Relaxed structures: amorphous Si80K20 oxide

A learned potential made each cell by melting and quenching, and DFT then relaxed it at 0 K.

A cell of the glass, with its volume free (K8O64Si30), relaxed in r2SCAN+rVV10:
102
Lattice="11.8476 0 0 0 11.8476 0 0 0 11.8476" pbc="T T T"
Si 0.956 8.384 0.074
O 3.184 11.817 0.085
Si 10.239 1.661 0.235
O 4.326 4.449 0.245
Si 11.291 4.268 0.26
O 8.569 6.021 0.28
O 1.823 9.624 0.642
O 8.841 2.379 0.671
O 11.411 2.709 0.706
O 10.493 0.219 0.889
K 7.152 9.527 0.992
O 6.48 3.46 1.187
O 11.747 7.856 1.173
O 4.28 2.064 1.294
Si 2.727 10.8 1.294
Si 4.886 3.611 1.547
O 10.801 5.146 1.515
Si 9.287 5.717 1.723
Si 7.889 3.049 1.821
O 9.927 9.604 1.813
O 3.987 10.054 2.034
Si 9.881 11.201 2.14
K 1.831 3.006 2.203
O 8.319 11.589 2.191
O 8.531 4.451 2.43
Si 10.722 8.263 2.405
O 1.987 11.744 2.388
O 9.455 7.134 2.461
O 5.979 11.399 2.758
O 4.4 4.2 2.903
O 7.678 2.012 3.028
Si 7.272 0.413 3.366
Si 4.764 10.537 3.42
O 10.717 11.474 3.467
O 11.339 8.41 3.828
Si 2.34 0.322 3.976
O 2.541 1.845 4.259
O 5.422 9.368 4.325
O 3.64 11.232 4.346
O 6.205 1.039 4.717
O 8.148 11.547 4.658
Si 11.369 0.222 4.833
K 5.89 3.576 4.905
K 2.841 5.238 4.908
O 1.095 11.53 4.854
O 11.217 1.759 5.05
K 9.057 9.059 5.131
K 9.749 3.817 5.278
O 3.757 7.53 5.371
K 1.427 8.869 5.483
O 7.646 5.245 5.642
Si 5.046 8.372 5.618
Si 7.208 0.403 5.789
O 6.509 7.665 5.87
O 10.748 11.138 6.095
O 8.019 1.523 6.635
K 1.541 2.106 6.65
Si 7.33 6.448 6.578
O 6.564 11.215 6.799
O 1.292 4.662 6.978
O 4.875 9.272 7.038
O 8.742 7.184 7.099
O 10.639 5.398 7.602
Si 10.656 11.433 7.67
O 6.844 3.509 7.784
Si 5.934 10.162 7.825
O 11.164 1.069 8.029
O 6.534 6.065 8.003
Si 7.786 2.241 8.055
Si 0.262 4.829 8.135
Si 9.91 6.747 8.113
O 10.977 7.976 8.201
O 9.121 11.201 8.189
O 9.223 2.773 8.541
O 7.232 9.371 8.476
O 11.587 10.422 8.537
Si 6.535 4.697 8.845
O 11.782 3.382 8.909
Si 10.662 2.238 9.038
O 7.014 1.331 9.137
O 5.35 11.069 9.068
Si 8.394 10.203 9.256
O 0.58 5.887 9.377
Si 11.078 9.117 9.352
O 5.161 4.278 9.529
O 9.343 6.565 9.627
O 9.56 9.34 9.942
Si 6.349 0.14 9.984
O 7.638 4.661 10.044
O 2.83 4.935 10.056
O 7.606 11.024 10.439
O 10.42 1.538 10.48
O 3.652 2.365 10.627
Si 4.005 3.982 10.59
Si 1.573 5.735 10.635
O 0.19 8.865 10.583
Si 8.913 5.415 10.659
O 10.192 4.425 10.916
O 5.6 0.681 11.284
O 1.879 7.137 11.395
Si 4.148 1.26 11.748
O 0.928 4.731 11.749

A cell of the glass, with its volume free (K8O64Si30), relaxed in r2SCAN+rVV10:
102
Lattice="11.6814 0 0 0 11.6814 0 0 0 11.6814" pbc="T T T"
O 1.851 2.691 0.014
O 10.921 2.633 0.194
K 1.83 8.271 0.225
Si 9.487 10.756 0.204
O 0.666 0.41 0.373
O 6.367 5.427 0.451
O 5.775 11.621 0.462
O 3.296 0.594 0.584
O 0.511 4.806 0.764
O 3.935 9.669 0.857
O 9.707 0.464 1.016
Si 11.122 1.252 1.035
O 9.975 9.569 1.229
Si 4.361 11.149 1.154
Si 6.594 5.414 2.003
O 8.237 5.314 2.283
Si 0.51 4.905 2.376
O 11.498 1.49 2.591
O 1.136 6.375 2.655
O 6.042 6.829 2.699
Si 10.128 9.447 2.84
O 4.579 11.561 2.752
O 5.933 4.196 2.874
O 1.457 3.798 3.043
O 10.704 4.879 3.001
O 11.124 8.242 3.241
O 10.746 10.813 3.446
Si 9.211 5.201 3.548
O 8.718 9.083 3.555
O 2.82 1.63 3.713
Si 0.643 7.347 3.842
Si 10.866 0.688 3.86
Si 4.302 0.965 3.912
O 5.395 2.136 4.015
O 9.483 1.491 4.149
O 1.831 8.381 4.14
Si 2.398 3.127 4.174
Si 5.69 6.969 4.284
Si 5.36 3.874 4.422
O 9.141 6.572 4.408
O 3.691 4.021 4.479
O 8.782 4.016 4.565
O 4.362 7.855 4.569
K 7.201 11.55 4.699
Si 8.46 7.996 4.765
O 5.639 5.524 4.943
O 6.872 7.866 4.971
O 0.204 0.828 5.127
O 0.314 6.51 5.207
O 4.386 0.15 5.344
Si 9.275 2.654 5.268
Si 2.998 8.264 5.275
O 1.578 3.018 5.581
O 2.917 9.747 5.885
O 5.901 3.459 5.997
K 0.181 9.936 5.988
O 9.468 11.089 5.969
Si 0.369 2.109 6.146
O 10.656 2.925 6.075
O 9.065 8.499 6.169
O 8.141 2.141 6.269
O 2.488 7.2 6.396
Si 3.808 10.928 6.554
Si 1.004 6.58 6.714
Si 8.92 9.99 6.936
Si 6.782 2.593 6.999
O 2.749 0.117 7.428
O 4.877 10.196 7.449
O 7.395 10.183 7.424
O 1.143 5.205 7.568
O 0.093 7.595 7.595
O 6.009 1.308 7.663
O 0.72 1.654 7.656
K 3.625 3.318 7.669
K 7.718 6.365 7.71
Si 6.135 9.623 8.326
O 9.832 9.771 8.265
Si 1.518 0.447 8.411
O 7.055 3.267 8.499
O 6.152 8.094 8.643
O 0.499 10.878 8.562
Si 6.181 1.963 9.226
Si 1.439 5.116 9.231
Si 11.258 7.28 9.177
O 9.874 6.569 9.306
Si 10.961 10.112 9.326
O 2.906 4.79 9.611
O 6.012 10.467 9.744
O 0.887 6.529 9.833
O 2.058 0.845 9.858
O 4.825 2.305 9.886
O 0.352 4.009 9.878
O 11.484 8.728 9.953
O 7.216 1.078 10.161
O 10.383 10.954 10.562
K 8.664 4.733 10.85
Si 6.706 11.376 10.865
K 5.755 7.975 11.33
Si 0.508 3.559 11.406
Si 2.039 1.086 11.458
O 7.968 10.517 11.47
K 4.276 3.928 11.672

A cell of the glass, with its volume free (K6O63Si30), relaxed in r2SCAN+rVV10:
99
Lattice="11.4596 0 0 0 11.4596 0 0 0 11.4596" pbc="T T T"
O 10.621 9.96 0.126
K 10.796 4.576 0.242
O 8.557 8.188 0.206
Si 1.573 1.763 0.256
O 7.475 5.74 0.348
O 3.97 10.249 0.346
O 2.025 8.538 0.438
Si 1.097 7.241 0.62
O 2.993 1.193 0.739
O 7.168 11.057 0.73
O 11.008 7.606 0.934
Si 9.874 8.76 0.914
Si 7.685 4.214 1.179
O 0.661 2.377 1.457
O 6.041 4.126 1.493
Si 3.537 11.299 1.551
O 1.558 6.206 1.76
O 8.004 2.66 1.952
O 5.027 0.128 2.209
Si 6.548 11.063 2.226
O 8.577 4.97 2.402
O 9.428 9.345 2.367
O 2.54 10.806 2.647
O 6.778 9.577 2.844
O 0.021 4.46 2.883
Si 0.528 2.923 2.987
Si 5.59 4.179 3.045
Si 0.791 5.901 3.217
O 7.354 0.527 3.272
O 4.02 4.329 3.259
O 8.009 7.357 3.273
Si 7.51 2.134 3.378
Si 8.184 8.924 3.369
K 0.412 9.788 3.508
Si 7.915 5.807 3.611
O 1.961 2.843 3.714
O 6.335 5.44 3.75
O 11.434 7.122 3.724
O 6.093 2.817 3.795
O 10.992 2.031 3.871
Si 2.837 4.074 4.312
O 1.94 5.431 4.321
O 8.514 2.395 4.644
K 4.095 10.791 4.808
O 9.795 0.073 4.945
O 8.513 9.341 4.885
Si 9.901 1.663 5
O 8.595 5.486 5.045
O 3.277 3.69 5.798
Si 9.56 10.17 5.822
K 1.013 7.54 5.985
O 10.954 9.556 6.188
O 10.352 2.047 6.53
O 4.125 1.174 6.58
Si 8.395 5.442 6.629
O 2.861 9.484 6.811
Si 3.703 2.63 6.971
O 6.863 5.111 7.06
O 8.71 10.578 7.201
O 9.473 4.398 7.256
O 8.859 6.864 7.271
K 1.194 11.428 7.316
Si 10 2.986 7.807
O 4.832 3.477 7.791
O 2.378 2.475 7.992
Si 3.199 8.755 8.146
Si 5.85 4.617 8.245
O 4.816 8.393 8.316
K 5.571 11.322 8.288
O 11.295 6.7 8.359
O 2.361 7.348 8.381
Si 9.749 7.154 8.584
O 11.343 3.08 8.709
O 1.748 4.88 8.744
Si 9.214 10.248 8.695
O 8.867 2.423 8.817
O 5.038 5.849 8.921
O 9.635 8.718 8.914
Si 1.467 3.319 9.003
Si 1.276 6.381 9.054
O 10.527 11.112 9.188
O 6.775 3.969 9.385
Si 5.259 7.346 9.496
O 2.853 9.598 9.538
O 7.997 10.657 9.716
O 9.181 6.352 9.884
O 6.806 7.52 9.904
Si 7.81 2.913 9.966
O 7.035 1.531 10.385
O 1.716 2.923 10.567
O 1.095 6.462 10.652
O 4.292 7.756 10.758
Si 10.712 11.361 10.801
Si 7.964 6.898 10.87
Si 7.898 0.277 10.952
O 0.674 0.59 11.029
Si 3.296 9.035 11.016
O 9.422 0.764 11.292
O 8.474 3.588 11.261

A cell of the glass, with its volume free (K8O64Si30), relaxed in r2SCAN+rVV10:
102
Lattice="11.4652 0 0 0 11.4652 0 0 0 11.4652" pbc="T T T"
O 5.449 0.46 0.044
Si 5.486 10.312 0.037
O 3.978 9.734 0.132
O 9.976 7.809 0.27
O 7.274 7.226 0.465
Si 2.423 9.595 0.514
O 0.028 5.5 0.686
O 6.379 9.638 1.206
O 3.975 2.244 1.26
Si 0.495 1.988 1.574
K 9.313 10.433 1.591
Si 6.442 8.057 1.704
O 5.102 7.267 1.888
O 1.02 3.469 1.978
O 2.112 9.654 2.098
O 10.429 1.915 2.151
Si 0.252 4.914 2.24
O 1.26 0.769 2.3
K 6.936 5.162 2.449
O 5.881 1.309 2.701
Si 4.287 1.588 2.729
O 8.021 2.807 2.707
O 10.156 4.469 2.674
O 7.576 7.994 2.864
O 3.639 0.113 2.966
Si 2.095 11.039 2.998
Si 9.615 2.99 3.065
O 0.996 5.927 3.157
Si 7.15 1.716 3.601
O 3.677 2.624 3.815
O 8.18 0.493 3.873
K 3.667 6.346 4.113
O 9.074 9.551 4.281
Si 7.661 8.643 4.398
O 1.532 10.592 4.415
K 0.518 8.151 4.47
O 10.756 0.039 4.596
O 9.663 2.754 4.674
O 6.091 5.721 4.732
O 6.396 9.441 4.821
Si 9.215 11.087 4.809
O 6.503 2.432 4.877
O 1.966 1.274 5.334
Si 3.206 2.291 5.363
O 8.156 7.395 5.367
Si 0.672 0.223 5.554
O 8.533 4.9 5.564
Si 7.318 6.006 5.64
K 4.219 10.203 5.849
Si 8.97 3.412 6.009
O 4.481 1.719 6.129
O 2.698 3.653 6.099
O 2.498 7.898 6.258
O 8.831 11.184 6.36
Si 6.155 2.057 6.479
O 11.333 1.332 6.599
O 7.866 2.553 6.802
O 0.813 10.527 6.755
O 6.352 0.477 6.895
O 10.167 3.664 7.105
O 7.012 6.023 7.284
O 4.317 6.22 7.253
O 1.74 5.599 7.437
Si 2.804 6.869 7.385
Si 7.645 11.176 7.441
K 10.11 6.421 7.471
Si 2.178 4.046 7.58
Si 11.08 2.427 7.707
O 7.222 9.626 7.737
O 5.737 3.021 7.797
Si 5.667 6.276 8.123
O 0.968 3.182 8.182
Si 0.446 10.592 8.319
O 3.337 3.856 8.717
O 10.355 10.684 8.697
O 8.094 0.415 8.827
O 5.769 7.69 8.892
O 1.181 0.4 9.043
O 10.259 1.864 8.986
Si 4.903 3.652 8.988
O 2.738 7.325 8.998
O 0.96 9.204 8.976
Si 6.841 8.881 9.093
O 5.56 5.131 9.304
Si 9.588 0.428 9.522
K 8.079 3.279 9.491
O 8.22 8.239 9.698
Si 1.456 7.925 9.766
O 0.241 6.83 9.88
O 6.135 9.904 10.096
O 3.139 1.245 10.438
O 5.16 2.867 10.404
O 9.277 5.904 10.513
Si 1.607 0.736 10.56
Si 8.556 7.348 10.994
O 9.551 0.334 11.067
Si 10.748 6.448 11.14
Si 4.435 1.693 11.268
O 1.901 8.201 11.316
O 1.571 10.784 11.332
O 0.73 1.784 11.433
K 3.893 6.2 11.382

A cell of the glass, with its volume free (K8O64Si30), relaxed in r2SCAN+rVV10:
102
Lattice="11.5735 0 0 0 11.5735 0 0 0 11.5735" pbc="T T T"
O 3.928 2.671 0.135
Si 11.541 6.694 0.239
O 6.598 5.198 0.81
O 10.327 7.586 0.812
O 8.1 3.073 1.093
O 6.536 10.318 1.069
O 2.754 4.671 1.174
Si 10.205 9.136 1.245
O 1.194 0.496 1.295
O 0.789 6.232 1.612
O 0.058 9.691 1.82
O 3.124 7.375 1.938
Si 2.338 5.933 2.054
Si 6.753 5.716 2.345
O 7.214 7.249 2.292
Si 0.32 11.206 2.343
O 9.07 9.163 2.357
O 10.457 0.366 2.467
O 4.565 9.422 2.476
Si 5.998 10.203 2.58
Si 8.066 3.244 2.694
O 7.955 4.83 3.044
O 5.716 0.121 3.122
O 5.356 5.368 3.073
Si 3.652 8.316 3.192
O 9.459 2.69 3.31
Si 8.077 8.267 3.319
O 6.79 2.509 3.354
O 2.711 5.49 3.596
O 6.919 9.395 3.623
Si 9.718 1.111 3.692
O 1.054 11.175 3.761
O 8.264 0.435 3.864
K 10.678 5.312 3.861
Si 6.739 1.012 3.983
O 2.438 9.029 3.952
Si 4.247 5.756 4.193
O 4.376 7.386 4.301
O 8.776 7.493 4.49
Si 1.868 10.265 4.8
O 10.663 1.014 4.97
O 6.292 1.031 5.505
O 2.979 11.229 5.478
O 4.478 5.005 5.569
O 11.165 3.489 5.884
O 0.971 9.586 5.973
Si 11.308 1.953 6.156
O 1.299 1.457 6.432
Si 2.75 0.787 6.63
O 3.856 1.956 6.675
K 8.903 5.32 6.682
O 6.19 10.132 6.671
Si 6.651 0.032 6.771
K 8.032 8.327 6.944
O 8.261 0.257 6.956
Si 5.295 5.084 7.017
O 10.17 10.089 6.974
O 6.384 6.204 7.095
O 5.88 3.547 7.292
Si 0.103 9.631 7.326
O 10.533 1.3 7.464
Si 9.66 11.517 7.632
Si 5.047 2.227 7.752
K 1.102 4.283 7.927
O 6.056 0.986 7.979
O 4.053 5.173 8.076
K 4.919 8.589 8.087
O 2.982 11.554 8.051
O 0.315 8.285 8.208
O 0.549 10.831 8.325
O 10.233 4.268 8.706
K 8.364 2.527 8.788
O 2.319 6.807 8.859
Si 1.94 10.961 9.116
O 4.391 2.36 9.235
O 9.326 6.775 9.202
O 9.507 11.263 9.211
Si 1.416 8.015 9.387
Si 3.556 5.849 9.463
O 2.324 9.411 9.536
Si 9.783 5.363 9.755
O 6.472 9.935 10.089
O 2.725 4.607 10.188
O 4.568 6.715 10.282
O 1.771 0.355 10.374
O 8.461 4.694 10.592
Si 5.073 2.152 10.694
O 6.375 3.136 10.693
K 7.307 7.45 10.686
Si 9.598 11.449 10.802
O 0.898 7.675 10.883
O 10.966 5.463 10.983
O 5.512 0.664 11.109
O 10.824 0.938 11.11
O 8.108 0.351 11.23
Si 6.676 11.061 11.163
Si 0.839 1.168 11.435
O 1.313 2.725 11.432
Si 2.665 3.659 11.494
K 4.199 8.963 11.456
O 9.893 10.022 11.5
Si 7.395 4.04 11.56

A cell of the glass, with its volume free (K8O64Si30), relaxed in r2SCAN+rVV10:
102
Lattice="11.5967 0 0 0 11.5967 0 0 0 11.5967" pbc="T T T"
Si 6.005 2.426 0.015
O 7.444 3.096 0.032
Si 9.146 8.223 0.061
Si 1.293 2.151 0.199
Si 6.765 11.218 0.182
Si 8.977 3.483 0.549
O 3.249 6.607 0.469
O 5.652 10.17 0.746
O 9.673 2.001 0.794
O 2.784 2.394 0.77
Si 4.046 10.327 0.809
Si 11.514 6.668 1.018
O 9.993 7.213 1.021
O 1.022 7.904 1.033
O 8.622 9.237 1.239
O 0.524 1.215 1.29
K 6.582 5.702 1.257
O 7.611 0.047 1.512
O 5.303 2.335 1.493
Si 2.56 7.623 1.536
O 3.704 0.112 1.61
O 3.331 9.07 1.562
Si 10.587 1.207 1.845
Si 3.816 1.733 1.828
O 8.876 4.376 1.822
O 10.186 11.22 1.873
Si 8.708 10.577 2.101
O 0.156 5.891 2.427
O 2.498 6.88 2.966
O 10.377 1.774 3.334
O 3.53 2.184 3.35
O 1.882 4.222 3.373
K 9.075 6.382 3.463
K 7.756 2.783 3.649
Si 1.368 5.792 3.574
O 8.343 10.301 3.645
O 6.604 5.259 3.74
Si 3.021 3.468 4.231
O 4.094 4.623 4.581
Si 10.553 1.473 4.949
Si 5.66 4.935 4.936
O 0.561 1.231 5.138
O 1.054 6.049 5.092
O 10.252 7.807 5.248
Si 8.588 10.764 5.183
O 9.993 11.547 5.236
O 7.419 0.234 5.613
O 2.558 2.81 5.671
O 6.083 3.482 5.663
O 9.896 2.6 5.815
K 0.949 8.71 6.139
Si 1.723 1.501 6.177
O 5.747 6.014 6.194
O 8.488 9.544 6.219
O 2.595 0.125 6.326
K 10.446 5.097 6.526
Si 9.335 8.148 6.467
O 8.235 6.935 6.679
O 5.098 0.298 6.772
Si 6.672 0.523 7.019
Si 6.387 3.456 7.248
Si 6.959 6.179 7.288
K 2.039 5.219 7.411
Si 3.719 11.472 7.477
O 7.016 2.013 7.577
O 7.46 4.624 7.6
O 1.191 1.823 7.706
O 10.237 8.256 7.843
O 5.008 3.699 8.082
O 3.679 9.989 8.112
O 7.112 11.202 8.229
K 9.897 2.122 8.454
O 3.414 0.86 8.726
O 6.37 6.752 8.652
O 9.609 10.638 8.807
O 11.552 4.394 8.947
O 7.789 8.731 8.946
Si 2.127 1.782 9.042
Si 10.65 9.34 9.01
O 0.56 9.739 8.961
Si 8.054 10.287 9.131
O 2.75 3.238 9.324
Si 4.21 3.911 9.468
Si 3.997 9.399 9.599
O 3.778 5.441 9.698
O 5.58 9.186 9.745
O 3.258 7.959 9.761
Si 6.642 7.851 9.866
O 1.354 1.293 10.383
Si 11.282 4.503 10.49
Si 3.962 6.757 10.612
O 10.177 8.817 10.554
O 5.067 3.35 10.692
O 7.804 10.675 10.695
O 9.712 4.099 10.821
O 5.502 7.042 10.915
O 3.489 10.353 10.858
O 6.024 0.895 11.092
O 7.82 7.528 11.062
O 0.097 5.919 11.205
O 0.538 3.499 11.494
K 0.742 10.326 11.467
